Relaxed structures: Pnma PdGe(111) on I41/amd Sn(101)

2 cells of PdGe(111) on 5 of Sn(101), with [1-10] along [10-1]; the film is strained by +4.7% and −1.7% in the plane and −1.2% along its normal. The learned potential PET-MAD placed the film on the substrate, for up to three pairs of terminations. DFT then relaxed up to 6 Å on each side of the interface, with the rest of the substrate held and the rest of the film rigid, and the same atoms of each slab alone.

The interface (40 Ge, 40 Pd and 50 Sn atoms), relaxed in r2SCAN+rVV10:
130
Lattice="4.997 4.3863 0 -12.1242 8.7727 0 0 0 40.32" pbc="T T F"
Sn -4.315 3.974 7.454
Sn 0.109 3.974 7.454
Sn -8.165 8.36 7.454
Sn -3.741 8.36 7.454
Sn -7.592 12.746 7.454
Sn -6.555 5.889 8.059
Sn -2.132 5.889 8.059
Sn 2.292 5.889 8.059
Sn -10.405 10.275 8.059
Sn -5.982 10.275 8.059
Sn -1.006 2.998 10.122
Sn 3.417 2.998 10.122
Sn -9.28 7.385 10.122
Sn -4.857 7.385 10.122
Sn -0.433 7.385 10.122
Sn 0.641 0.561 10.786
Sn -3.209 4.948 10.786
Sn 1.215 4.948 10.786
Sn -7.059 9.334 10.786
Sn -2.636 9.334 10.786
Sn -2.13 2.013 12.916
Sn 2.294 2.013 12.916
Sn -5.98 6.4 12.916
Sn -1.557 6.4 12.916
Sn -5.407 10.786 12.916
Sn -4.342 3.955 13.615
Sn 0.082 3.955 13.615
Sn 4.505 3.955 13.615
Sn -8.192 8.341 13.615
Sn -3.769 8.341 13.615
Sn -7.112 5.485 15.775
Sn 1.674 5.491 15.808
Sn -10.932 9.639 15.754
Sn -2.881 5.206 15.889
Sn -4.804 11.217 16.074
Sn -1.002 2.93 16.177
Sn -7.114 9.325 16.236
Sn 3.249 2.964 16.32
Sn -0.747 7.239 16.252
Sn -4.831 7.4 16.34
Sn -0.339 0.317 18.411
Sn -3.917 4.218 18.547
Sn 0.048 3.296 18.911
Sn -5.129 11.538 18.993
Sn 1.848 5.717 19.109
Sn -1.382 6.109 19.07
Sn -3.952 8.13 19.092
Sn -7.477 8.37 19.142
Sn -6.496 5.504 19.22
Sn -9.22 11.009 19.369
Pd -2.074 3.305 20.623
Pd -5.663 9.606 20.683
Pd -3.545 5.897 20.769
Pd -7.01 12.342 20.834
Ge -9.85 9.185 21.55
Ge -1.203 7.056 21.628
Pd -6.171 5.23 21.921
Ge 3.619 5.347 21.854
Pd 2.466 3.039 21.956
Ge 0.022 3.489 21.98
Ge -5.019 7.499 21.96
Ge -3.605 10.032 22.013
Pd 1.17 5.776 22.132
Pd -7.515 7.956 22.153
Ge -3.838 3.934 22.318
Ge -7.398 10.455 22.395
Pd -1.619 5.116 23.152
Pd -5.214 11.705 23.194
Pd 0.642 1.302 23.43
Pd -2.919 7.855 23.445
Ge 2.797 2.498 24.349
Ge -5.764 4.694 24.339
Pd 2.924 5.045 24.44
Pd -5.65 7.236 24.458
Ge -0.938 2.97 24.618
Ge 0.443 5.513 24.603
Ge -8.134 7.709 24.63
Ge -4.493 9.545 24.635
Pd -3.41 3.427 24.797
Pd -6.965 9.999 24.85
Ge -3.3 5.96 24.991
Ge -6.883 12.56 24.991
Pd -1.152 7.167 25.838
Pd -9.721 9.365 25.845
Pd 1.109 3.383 26.113
Pd -7.452 5.576 26.113
Ge 3.248 4.649 26.953
Ge -5.313 6.843 26.953
Pd -1.631 2.793 27.144
Pd -5.194 9.373 27.144
Ge -4.12 3.259 27.299
Ge -0.463 5.078 27.314
Ge -9.024 7.271 27.314
Ge -7.683 9.838 27.299
Pd -2.955 5.546 27.47
Pd -6.518 12.126 27.47
Ge 0.729 1.495 27.659
Ge -2.835 8.074 27.659
Pd 2.882 2.748 28.498
Pd -5.679 4.941 28.498
Pd 1.563 5.529 28.748
Pd -6.997 7.723 28.748
Ge -1.283 2.359 29.637
Ge -4.846 8.938 29.637
Pd -1.189 4.894 29.765
Pd -9.749 7.087 29.765
Ge -0.023 7.18 29.969
Ge -8.584 9.373 29.969
Pd 1.058 1.063 30.101
Ge -3.656 5.326 30.058
Pd -2.505 7.642 30.101
Ge -7.219 11.906 30.058
Ge 1.138 3.622 30.286
Ge -7.422 5.816 30.286
Pd 3.309 4.824 31.096
Pd -5.251 7.017 31.096
Pd -2.952 3.174 31.427
Pd -6.516 9.754 31.427
Ge -0.835 4.261 32.331
Pd -0.648 6.823 32.322
Pd -9.208 9.016 32.322
Ge -4.399 10.841 32.331
Pd 1.554 2.954 32.563
Pd -7.007 5.147 32.563
Ge 0.472 0.657 32.661
Ge -4.489 4.89 32.7
Ge -3.092 7.237 32.661
Ge -8.052 11.469 32.7
Ge 1.538 5.518 32.878
Ge -7.023 7.711 32.878

The strained slab of Pnma PdGe(111) alone (40 Ge and 40 Pd atoms), relaxed in r2SCAN+rVV10:
80
Lattice="4.997 4.3863 0 -12.1242 8.7727 0 0 0 25.6" pbc="T T F"
Pd -2.133 3.184 6.837
Pd -5.697 9.763 6.837
Pd -3.388 5.986 7.124
Pd -6.951 12.565 7.124
Ge -1.216 7.078 7.449
Ge -9.776 9.271 7.449
Ge 3.441 5.38 7.728
Ge -5.12 7.573 7.728
Pd 2.408 3.097 7.922
Ge -0.019 3.518 7.886
Pd -6.152 5.29 7.922
Ge -3.583 10.097 7.886
Ge -3.947 3.935 8.25
Pd 0.997 5.771 8.165
Pd -7.564 7.965 8.165
Ge -7.511 10.515 8.25
Pd -1.622 5.181 9.191
Pd -10.183 7.374 9.191
Pd 0.604 1.343 9.345
Pd -2.959 7.922 9.345
Ge 2.73 2.533 10.273
Ge -5.83 4.726 10.273
Pd 2.899 5.086 10.355
Pd -5.662 7.279 10.355
Ge -0.968 3.012 10.511
Ge -4.531 9.591 10.511
Ge 0.42 5.552 10.595
Ge -8.14 7.745 10.595
Pd -3.451 3.473 10.73
Pd -7.014 10.053 10.73
Ge -3.364 6.016 10.894
Ge -6.927 12.596 10.894
Pd -1.2 7.206 11.778
Pd -9.761 9.399 11.778
Pd 1.071 3.422 12.033
Pd -7.49 5.615 12.033
Ge 3.21 4.688 12.873
Ge -5.35 6.881 12.873
Pd -1.668 2.832 13.063
Pd -5.232 9.411 13.063
Ge -4.157 3.298 13.218
Ge -0.501 5.116 13.233
Ge -9.061 7.31 13.233
Ge -7.721 9.877 13.218
Pd -2.992 5.585 13.39
Pd -6.556 12.164 13.39
Ge 0.691 1.534 13.579
Ge -2.872 8.113 13.579
Pd 2.844 2.787 14.418
Pd -5.716 4.98 14.418
Pd 1.526 5.568 14.667
Pd -7.035 7.761 14.667
Ge -1.32 2.398 15.557
Ge -4.884 8.977 15.557
Pd -1.226 4.933 15.685
Pd -9.787 7.126 15.685
Ge -0.06 7.218 15.889
Ge -8.621 9.412 15.889
Pd 1.021 1.101 16.021
Ge -3.693 5.365 15.977
Pd -2.543 7.681 16.021
Ge -7.257 11.944 15.977
Ge 1.101 3.661 16.206
Ge -7.46 5.854 16.206
Pd 3.272 4.863 17.015
Pd -5.289 7.056 17.015
Pd -2.99 3.213 17.346
Pd -6.553 9.792 17.346
Pd -0.685 6.862 18.242
Pd -9.246 9.055 18.242
Ge -0.873 4.3 18.25
Ge -4.436 10.88 18.25
Pd 1.516 2.993 18.482
Pd -7.044 5.186 18.482
Ge 0.434 0.696 18.581
Ge -4.526 4.929 18.619
Ge -3.129 7.276 18.581
Ge -8.09 11.508 18.619
Ge 1.5 5.556 18.797
Ge -7.06 7.75 18.797

The interface (40 Ge, 40 Pd and 50 Sn atoms), relaxed in r2SCAN+rVV10:
130
Lattice="4.997 4.3863 0 -12.1242 8.7727 0 0 0 40.32" pbc="T T F"
Sn -4.315 3.974 7.399
Sn 0.109 3.974 7.399
Sn -8.165 8.36 7.399
Sn -3.741 8.36 7.399
Sn -7.592 12.746 7.399
Sn -6.555 5.889 8.004
Sn -2.132 5.889 8.004
Sn 2.292 5.889 8.004
Sn -10.405 10.275 8.004
Sn -5.982 10.275 8.004
Sn -1.006 2.998 10.067
Sn 3.417 2.998 10.067
Sn -9.28 7.385 10.067
Sn -4.857 7.385 10.067
Sn -0.433 7.385 10.067
Sn 0.641 0.561 10.731
Sn -3.209 4.948 10.731
Sn 1.215 4.948 10.731
Sn -7.059 9.334 10.731
Sn -2.636 9.334 10.731
Sn -2.13 2.013 12.86
Sn 2.294 2.013 12.86
Sn -5.98 6.4 12.86
Sn -1.557 6.4 12.86
Sn -5.407 10.786 12.86
Sn -4.342 3.955 13.559
Sn 0.082 3.955 13.559
Sn 4.505 3.955 13.559
Sn -8.192 8.341 13.559
Sn -3.769 8.341 13.559
Sn 1.142 1.068 15.683
Sn 1.601 5.333 15.713
Sn -7.117 5.491 15.655
Sn -2.777 5.454 15.692
Sn -6.461 9.701 15.699
Sn -1.224 2.941 16.214
Sn -0.583 7.35 16.155
Sn -8.724 11.73 16.172
Sn -9.371 7.364 16.308
Sn -4.918 7.321 16.643
Sn 0.585 4.213 18.383
Sn -7.975 9.241 18.4
Sn -4.602 3.589 18.834
Sn -2.023 1.755 18.879
Sn -7.52 12.367 18.859
Sn -2.116 5.409 19.005
Sn -3.14 8.301 19.086
Sn -4.777 10.926 19.178
Sn 1.422 1.556 19.251
Sn -6.043 6.215 19.271
Pd 0.741 5.854 20.6
Pd -7.683 7.851 20.67
Ge -5.544 9.096 21.295
Ge -1.854 2.606 21.442
Ge -4.399 5.521 21.65
Ge -7.895 12.076 21.62
Pd -1.899 5.172 21.702
Ge -0.757 7.537 21.687
Ge -9.205 9.649 21.67
Pd -5.371 11.719 21.741
Pd 0.454 1.296 21.921
Pd -3.224 7.862 21.859
Ge 0.546 3.827 22.013
Ge -8.05 5.94 22.162
Pd 2.698 4.982 22.887
Pd -5.887 7.217 22.983
Pd -3.612 3.358 23.212
Pd -7.149 9.961 23.221
Ge -1.44 4.576 24.075
Ge -5.013 11.15 24.105
Pd -1.36 7.128 24.197
Pd -9.902 9.32 24.196
Ge -0.26 1.009 24.368
Ge -5.178 5.048 24.366
Ge -3.822 7.594 24.38
Ge -8.755 11.629 24.361
Pd 0.899 3.308 24.54
Pd -2.645 9.888 24.617
Ge 0.996 5.841 24.722
Ge -7.586 8.061 24.746
Pd -1.845 2.661 25.587
Pd -5.41 9.232 25.593
Pd -3.139 5.465 25.866
Pd -6.706 12.052 25.865
Ge -1.002 6.705 26.698
Ge -9.563 8.899 26.698
Pd 2.68 2.656 26.888
Pd -5.881 4.849 26.888
Ge 0.191 3.122 27.043
Ge -3.373 9.701 27.043
Ge 3.847 4.94 27.058
Ge -4.713 7.133 27.058
Pd 1.356 5.409 27.215
Pd -7.205 7.602 27.215
Ge -3.521 3.551 27.404
Ge -7.085 10.13 27.404
Pd -1.381 4.816 28.245
Pd -4.944 11.396 28.245
Pd 0.86 1.027 28.499
Pd -2.704 7.606 28.499
Ge -5.527 4.408 29.36
Ge -9.091 10.988 29.36
Pd 3.136 4.747 29.51
Pd -5.425 6.94 29.51
Ge -0.738 2.666 29.718
Ge -4.301 9.246 29.718
Ge 0.666 5.208 29.77
Ge -7.895 7.401 29.77
Pd -3.2 3.137 29.89
Pd -6.763 9.716 29.89
Ge -3.1 5.687 30.041
Ge -6.663 12.267 30.041
Pd -0.963 6.853 30.774
Pd -9.523 9.046 30.774
Pd 1.322 3.072 31.088
Pd -7.239 5.265 31.088
Ge 3.529 4.317 32.049
Ge -5.032 6.51 32.049
Pd -1.247 2.424 32.163
Pd -4.811 9.003 32.163
Pd -2.656 5.09 32.341
Pd -6.219 11.669 32.341
Ge -0.147 4.83 32.404
Ge -8.708 7.024 32.404
Ge 1.323 7.008 32.553
Ge -7.237 9.201 32.553
Ge 0.974 1.072 32.73
Ge -2.589 7.651 32.73
Pd -5.353 4.295 32.947
Pd -8.917 10.874 32.947

The strained slab of Pnma PdGe(111) alone (40 Ge and 40 Pd atoms), relaxed in r2SCAN+rVV10:
80
Lattice="4.997 4.3863 0 -12.1242 8.7727 0 0 0 25.6" pbc="T T F"
Pd 0.835 6.058 6.851
Pd -7.725 8.251 6.851
Ge -1.936 2.698 7.117
Ge -5.5 9.277 7.117
Ge -0.894 7.687 7.303
Ge -9.455 9.881 7.303
Pd -1.883 5.288 7.549
Ge -4.399 5.489 7.477
Pd -5.447 11.867 7.549
Ge -7.962 12.068 7.477
Pd 0.243 1.329 7.708
Pd -3.321 7.908 7.708
Ge 0.447 3.859 7.755
Ge -8.113 6.052 7.755
Pd 2.658 5.044 8.741
Pd -5.903 7.237 8.741
Pd -3.585 3.468 9.054
Pd -7.148 10.047 9.054
Ge -1.453 4.632 9.844
Ge -5.017 11.212 9.844
Pd -1.37 7.2 9.947
Pd -9.93 9.393 9.947
Ge -0.28 1.058 10.146
Ge 3.326 2.918 10.103
Ge -5.235 5.111 10.103
Ge -3.843 7.637 10.146
Pd 0.851 3.364 10.314
Pd -2.713 9.944 10.314
Ge 0.951 5.908 10.489
Ge -7.61 8.101 10.489
Pd -1.866 2.711 11.366
Pd -5.43 9.291 11.366
Pd -3.171 5.514 11.617
Pd -6.735 12.093 11.617
Ge -1.023 6.748 12.449
Ge -9.584 8.941 12.449
Pd 2.659 2.698 12.639
Pd -5.901 4.891 12.639
Ge 0.17 3.164 12.794
Ge 3.827 4.983 12.809
Ge -4.734 7.176 12.809
Ge -3.394 9.744 12.794
Pd 1.335 5.451 12.966
Pd -7.225 7.645 12.966
Ge -3.542 3.593 13.155
Ge -7.105 10.173 13.155
Pd -1.401 4.859 13.996
Pd -4.965 11.438 13.996
Pd 0.839 1.069 14.25
Pd -2.724 7.649 14.25
Ge -5.548 4.451 15.11
Ge -9.111 11.03 15.11
Pd 3.115 4.789 15.261
Pd -5.446 6.982 15.261
Ge -0.758 2.709 15.469
Ge 0.645 5.251 15.521
Ge -7.916 7.444 15.521
Ge -4.322 9.288 15.469
Pd -3.22 3.179 15.641
Pd -6.784 9.759 15.641
Ge -3.12 5.73 15.792
Ge -6.684 12.309 15.792
Pd -0.983 6.895 16.525
Pd -9.544 9.089 16.525
Pd 1.301 3.114 16.839
Pd -7.259 5.307 16.839
Ge 3.508 4.359 17.8
Ge -5.052 6.553 17.8
Pd -1.268 2.466 17.914
Pd -4.832 9.046 17.914
Pd -2.676 5.132 18.092
Pd -6.24 11.712 18.092
Ge -0.168 4.873 18.155
Ge -8.728 7.066 18.155
Ge 1.303 7.05 18.304
Ge -7.258 9.243 18.304
Ge 0.954 1.114 18.481
Ge -2.61 7.694 18.481
Pd -5.374 4.337 18.698
Pd -8.938 10.917 18.698

The interface (40 Ge, 40 Pd and 50 Sn atoms), relaxed in r2SCAN+rVV10:
130
Lattice="4.997 4.3863 0 -12.1242 8.7727 0 0 0 40.32" pbc="T T F"
Sn -4.315 3.974 7.29
Sn 0.109 3.974 7.29
Sn -8.165 8.36 7.29
Sn -3.741 8.36 7.29
Sn -7.592 12.746 7.29
Sn -6.555 5.889 7.895
Sn -2.132 5.889 7.895
Sn 2.292 5.889 7.895
Sn -10.405 10.275 7.895
Sn -5.982 10.275 7.895
Sn -1.006 2.998 9.958
Sn 3.417 2.998 9.958
Sn -9.28 7.385 9.958
Sn -4.857 7.385 9.958
Sn -0.433 7.385 9.958
Sn 0.641 0.561 10.623
Sn -3.209 4.948 10.623
Sn 1.215 4.948 10.623
Sn -7.059 9.334 10.623
Sn -2.636 9.334 10.623
Sn -2.13 2.013 12.752
Sn 2.294 2.013 12.752
Sn -5.98 6.4 12.752
Sn -1.557 6.4 12.752
Sn -5.407 10.786 12.752
Sn -4.342 3.955 13.451
Sn 0.082 3.955 13.451
Sn 4.505 3.955 13.451
Sn -8.192 8.341 13.451
Sn -3.769 8.341 13.451
Sn 1.149 1.024 15.521
Sn -2.669 5.377 15.519
Sn 1.698 5.387 15.548
Sn -7.172 5.471 15.581
Sn -6.514 9.758 15.646
Sn 3.343 2.933 16.103
Sn -0.48 7.387 16.138
Sn -1.08 2.915 16.257
Sn -4.864 7.296 16.267
Sn -9.413 7.362 16.344
Sn 0.537 4.427 18.355
Sn -3.168 8.695 18.402
Sn -7.716 9.014 18.418
Sn -2.023 5.947 18.623
Sn -7.481 12.646 18.635
Sn -4.195 3.97 18.69
Sn 1.752 1.717 18.895
Sn -2.187 1.803 18.861
Sn -6.084 6.432 18.939
Sn -4.79 11.027 19.424
Ge -0.14 4.67 21.048
Ge -6.198 9.182 21.007
Ge 3.386 3.212 21.192
Ge -2.768 7.652 21.151
Pd -8.757 9.421 21.191
Ge -5.21 4.223 21.254
Pd -2.716 5.098 21.255
Ge -11.159 8.55 21.326
Pd 0.913 2.28 21.547
Ge -1.694 2.542 21.499
Pd -5.272 6.755 21.518
Ge -7.839 6.869 21.581
Pd 1.921 4.939 22.483
Pd -4.226 9.281 22.605
Pd -0.692 6.548 22.772
Pd -6.829 10.947 22.834
Ge -2.198 4.571 23.615
Ge -8.272 8.937 23.598
Pd -4.732 4.786 23.753
Pd -10.806 9.198 23.823
Ge 3.868 3.984 23.948
Ge -2.168 8.314 23.94
Ge 1.21 2.954 23.963
Ge -4.87 7.281 23.997
Pd -1.225 2.113 24.1
Pd -7.301 6.454 24.116
Ge 1.239 6.685 24.284
Ge -4.85 11.091 24.314
Pd -6.319 9.081 25.148
Pd -0.26 4.713 25.159
Pd -2.848 6.343 25.439
Pd -8.894 10.746 25.416
Ge -4.36 4.396 26.264
Ge -10.422 8.782 26.264
Pd 4.176 4.606 26.454
Pd -1.887 8.992 26.454
Ge -0.961 2.748 26.609
Ge 1.759 3.745 26.624
Ge -7.023 7.135 26.609
Ge -4.303 8.131 26.624
Pd 1.617 6.276 26.781
Pd -4.445 10.662 26.781
Ge -0.905 6.485 26.97
Ge -6.967 10.871 26.97
Pd -2.438 4.526 27.811
Pd -8.5 8.912 27.811
Pd 1.008 1.809 28.102
Pd -5.054 6.195 28.102
Ge 4.551 4.203 28.947
Ge -1.511 8.589 28.947
Pd 2.029 4.449 29.093
Pd -4.033 8.835 29.093
Ge -3.138 2.593 29.34
Ge -0.4 3.633 29.252
Ge -9.2 6.979 29.34
Ge -6.462 8.019 29.252
Pd -0.566 6.138 29.459
Pd -6.628 10.524 29.459
Ge -3.107 6.288 29.59
Ge -9.169 10.674 29.59
Pd -4.602 4.347 30.509
Pd -10.664 8.733 30.509
Pd -1.052 1.656 30.615
Pd -7.114 6.042 30.615
Ge 2.367 3.973 31.569
Ge -3.695 8.359 31.569
Pd -0.154 4.153 31.687
Pd -6.216 8.54 31.687
Ge -2.529 3.467 31.939
Ge -8.591 7.854 31.939
Pd -2.7 5.952 31.959
Pd -8.762 10.338 31.959
Ge -0.254 6.659 32.069
Ge -6.316 11.045 32.069
Ge 0.818 1.8 32.376
Ge -5.244 6.186 32.376
Pd 4.472 4.174 32.727
Pd -1.59 8.561 32.727
Pd 1.83 5.835 33.046
Pd -4.232 10.221 33.046

The strained slab of Pnma PdGe(111) alone (40 Ge and 40 Pd atoms), relaxed in r2SCAN+rVV10:
80
Lattice="4.997 4.3863 0 -12.1242 8.7727 0 0 0 25.6" pbc="T T F"
Ge -0.363 4.712 6.787
Ge -6.426 9.099 6.787
Ge 3.268 3.219 7.034
Ge -5.322 4.329 7.018
Ge -2.794 7.605 7.034
Ge -11.385 8.716 7.018
Pd -2.909 5.087 7.136
Pd -8.972 9.474 7.136
Ge -1.912 2.55 7.3
Ge -7.973 6.937 7.3
Pd 0.718 2.412 7.359
Pd -5.343 6.798 7.359
Pd 1.753 4.985 8.257
Pd -4.309 9.371 8.257
Pd -0.791 6.567 8.586
Pd -6.853 10.953 8.586
Ge -2.227 4.563 9.404
Ge -8.289 8.95 9.404
Pd -4.795 4.827 9.548
Pd -10.857 9.213 9.548
Ge 3.819 4.008 9.646
Ge -2.243 8.394 9.646
Ge 1.159 2.966 9.722
Ge -4.903 7.352 9.722
Pd -1.265 2.127 9.877
Pd -7.328 6.513 9.878
Ge 1.189 6.745 10.034
Ge -4.873 11.132 10.034
Pd -0.279 4.75 10.933
Pd -6.341 9.136 10.933
Pd -2.88 6.389 11.17
Pd -8.942 10.775 11.17
Ge -4.396 4.429 12.016
Ge -10.458 8.816 12.016
Pd 4.139 4.639 12.206
Pd -1.923 9.026 12.206
Ge -0.997 2.782 12.361
Ge 1.722 3.778 12.376
Ge -7.059 7.168 12.361
Ge -4.34 8.164 12.376
Pd 1.581 6.309 12.533
Pd -4.481 10.695 12.533
Ge -0.942 6.518 12.722
Ge -7.004 10.904 12.722
Pd -2.474 4.56 13.563
Pd -8.536 8.946 13.563
Pd 0.972 1.842 13.855
Pd -5.09 6.228 13.855
Ge 4.514 4.237 14.699
Ge -1.548 8.623 14.699
Pd 1.992 4.482 14.845
Pd -4.07 8.868 14.845
Ge -0.436 3.666 15.004
Ge -6.498 8.053 15.004
Ge -3.175 2.627 15.092
Ge -9.237 7.013 15.092
Pd -0.602 6.171 15.211
Pd -6.664 10.557 15.211
Ge -3.143 6.321 15.342
Ge -9.205 10.708 15.342
Pd -4.638 4.38 16.261
Pd -10.7 8.767 16.261
Pd -1.089 1.689 16.367
Pd -7.151 6.076 16.367
Ge 2.33 4.006 17.321
Ge -3.732 8.392 17.321
Pd -0.19 4.187 17.439
Pd -6.252 8.573 17.439
Ge -2.565 3.501 17.691
Pd -2.737 5.985 17.711
Ge -8.628 7.887 17.691
Pd -8.799 10.371 17.711
Ge -0.291 6.692 17.82
Ge -6.353 11.079 17.82
Ge 0.781 1.833 18.128
Ge -5.281 6.22 18.128
Pd 4.435 4.208 18.479
Pd -1.627 8.594 18.479
Pd 1.794 5.868 18.798
Pd -4.268 10.255 18.798
